Ta2SbO7F (Cmmm)

Ta2SbO7F was derived from Nb2SbO7F (Cmmm; itself a constructed crystal) by replacing Nb by Ta.

We optimised the atoms and lattice with plane-wave HSE06 in VASP, keeping the symmetry. For comparison we relaxed it with r2SCAN (VASP), the machine-learned potential SevenNet-0+D3(BJ) and SCAN+rVV10 (VASP).

Computing times, on virtual CPUs of a shared Intel Xeon server
Method | k-points | One run
HSE06 (VASP) | 3×3×4 | 7.7 min on 16 CPUs
r2SCAN (VASP) | 4×4×6 | 4.8 min on 1 CPU
SCAN+rVV10 (VASP) | 4×4×6 | 3.3 min on 4 CPUs
mBJ (VASP) | 4×4×6 | 4.4 min on 1 CPU
B3PW91 (VASP) | 3×3×4 | 4 min on 16 CPUs
HSE06+BSE (VASP) | 6×6×8 | 31 min on 16 CPUs
SevenNet-0+D3(BJ) | n/a | under 1 s on 1 CPU
One run is the wall time to compute the 11-atom cell from scratch, at fixed geometry with those k-points, plus any analysis of its bands, orbitals and charges, which differs between methods. Semilocal runs correct the energies, forces and stresses of HSE06 (VASP) for a coarse k-mesh, and a single run's time leaves them out. The time of a method with +BSE in its name includes its semilocal bands and screening, but not the run whose gap it borrows.

Spin-orbit coupling is left out of the properties listed below, though the crystal holds Sb. SCAN+rVV10 is the meta-GGA SCAN with nonlocal correlation for dispersion forces. SCAN+rVV10 typically makes a semiconductor's gap 0.8 eV too narrow. The HSE06 k-mesh is coarse, which can put its gap about 0.05 eV off.

Orthorhombic, Cmmm (No. 65), with a = 6.431 Å, b = 10.698 Å, c = 3.816 Å
O 2d (0, 0, 1/2), 4j (0, 0.3195, 1/2), 8p (0.187, 0.1483, 0)
F 2b (0, 1/2, 0)
Ta 4i (0, 0.3040, 0)
Sb 2a (0, 0, 0)

Ta has 1 F at 2.10 and 6 O at 1.92 to 2.07 Å; Sb has 6 O at 1.91 to 1.99 Å.

Property | Method and value
Band gap (eV) | HSE06 gives 3.26, r2SCAN gives 2.13, SCAN+rVV10 gives 2.16
Formation energy (eV/atom) | HSE06 gives −2.539, r2SCAN gives −2.703, SevenNet-0+D3(BJ) gives −2.469, SCAN+rVV10 gives −2.708
Volume per atom (Å³) | HSE06 gives 11.94, r2SCAN gives 12.01, SevenNet-0+D3(BJ) gives 12.29, SCAN+rVV10 gives 11.88
Bulk modulus (GPa) | SevenNet-0+D3(BJ) gives 216
Harmonic-mean electron mass (m_e) | HSE06 gives 0.330, r2SCAN gives 0.334, SCAN+rVV10 gives 0.334
Harmonic-mean hole mass (m_e) | r2SCAN gives 2.18, SCAN+rVV10 gives 2.15

In HSE06 the gap is indirect. Local-orbital LDA in the program SIESTA disagrees on the band gap, giving 1.08 eV. Excitons were added by the Bethe-Salpeter equation (HSE06+BSE, in VASP), on r2SCAN bands moved rigidly to the gap of HSE06. The equation's k-mesh and limited bands can put its refractive index 5% off, or 10% near the absorption edge. HSE06's gap is often 1 to 3 eV too narrow in a wide-gap crystal, and about 1 eV in a thin film, which puts the excitons too low by as much, and an index up to 15% too high. In HSE06+BSE, the mean refractive index at 589 nm is 2.20.

At 0 K, SevenNet-0+D3(BJ) finds no imaginary vibration in a supercell of 22 atoms.